Relaxed crystal structures

ScAl7N8 (Cm), relaxed in r2SCAN+rVV10:
{"group": "Cm", "cell": {"a": 10.021, "b": 6.314, "c": 7.416, "beta": 132.41}, "sites": [["Sc", "2a", 0, 0, 0], ["Al", "2a", 0.0916, 0, 0.6678], ["Al", "2a", 0.507, 0, 0.0055], ["Al", "2a", 0.5828, 0, 0.6646], ["Al", "4b", 0.2547, 0.253, 0.5018], ["Al", "4b", 0.3414, 0.2476, 0.1728], ["N", "2a", 0.2064, 0, 1.0005], ["N", "2a", 0.2831, 0, 0.6684], ["N", "2a", 0.7007, 0, 0.0035], ["N", "2a", 0.7622, 0, 0.6476], ["N", "4b", 0.0331, 0.2644, 0.1805], ["N", "4b", 0.4458, 0.2523, 0.5034]]}

Y5ScN6 (C2/m), relaxed in r2SCAN+rVV10:
{"group": "C2/m", "cell": {"a": 5.91, "b": 10.237, "c": 5.906, "beta": 109.47}, "sites": [["Y", "2a", 0, 0, 0], ["Y", "4g", 0, 0.3349, 0], ["Y", "4h", 0, 0.1669, 0.5], ["Sc", "2d", 0, 0.5, 0.5], ["N", "4i", 0.2568, 0, 0.7451], ["N", "8j", 0.2443, 0.3376, 0.7455]]}

Sc2SnO (Pnma), relaxed in r2SCAN+rVV10:
{"group": "Pnma", "cell": {"a": 9.707, "b": 3.428, "c": 9.257}, "sites": [["Sc", "4c", 0.0728, 0.25, 0.1941], ["Sc", "4c", 0.1244, 0.25, 0.5636], ["Sn", "4c", 0.189, 0.25, 0.8792], ["O", "4c", 0.4873, 0.25, 0.1089]]}

Sc2SnO (P63/mmc), relaxed in r2SCAN+rVV10:
{"group": "P6_3/mmc", "cell": {"a": 3.279, "c": 14.177}, "sites": [["Sc", "4f", "1/3", "2/3", 0.0847], ["Sn", "2d", "1/3", "2/3", 0.75], ["O", "2a", 0, 0, 0]]}

ScAl3N4 (Amm2), relaxed in r2SCAN+rVV10:
{"group": "Amm2", "cell": {"a": 3.169, "b": 6.378, "c": 8.998}, "sites": [["Sc", "2a", 0, 0, 0], ["Al", "2a", 0, 0, 0.4984], ["Al", "4e", 0.5, 0.2473, 0.2505], ["N", "2b", 0.5, 0, 0.1387], ["N", "2b", 0.5, 0, 0.6257], ["N", "4d", 0, 0.2365, 0.3685]]}

ScAl3N4 (Pm), relaxed in r2SCAN+rVV10:
{"group": "Pm", "cell": {"a": 5.603, "b": 3.198, "c": 5.032, "beta": 90.32}, "sites": [["Sc", "1a", 0, 0, 0], ["Al", "1b", 0.4994, 0.5, 0.0088], ["Al", "1a", 0.3387, 0, 0.5111], ["Al", "1b", 0.8249, 0.5, 0.5127], ["N", "1a", 0.0006, 0, 0.4247], ["N", "1b", 0.4976, 0.5, 0.3887], ["N", "1a", 0.3547, 0, 0.8872], ["N", "1b", 0.8084, 0.5, 0.8841]]}
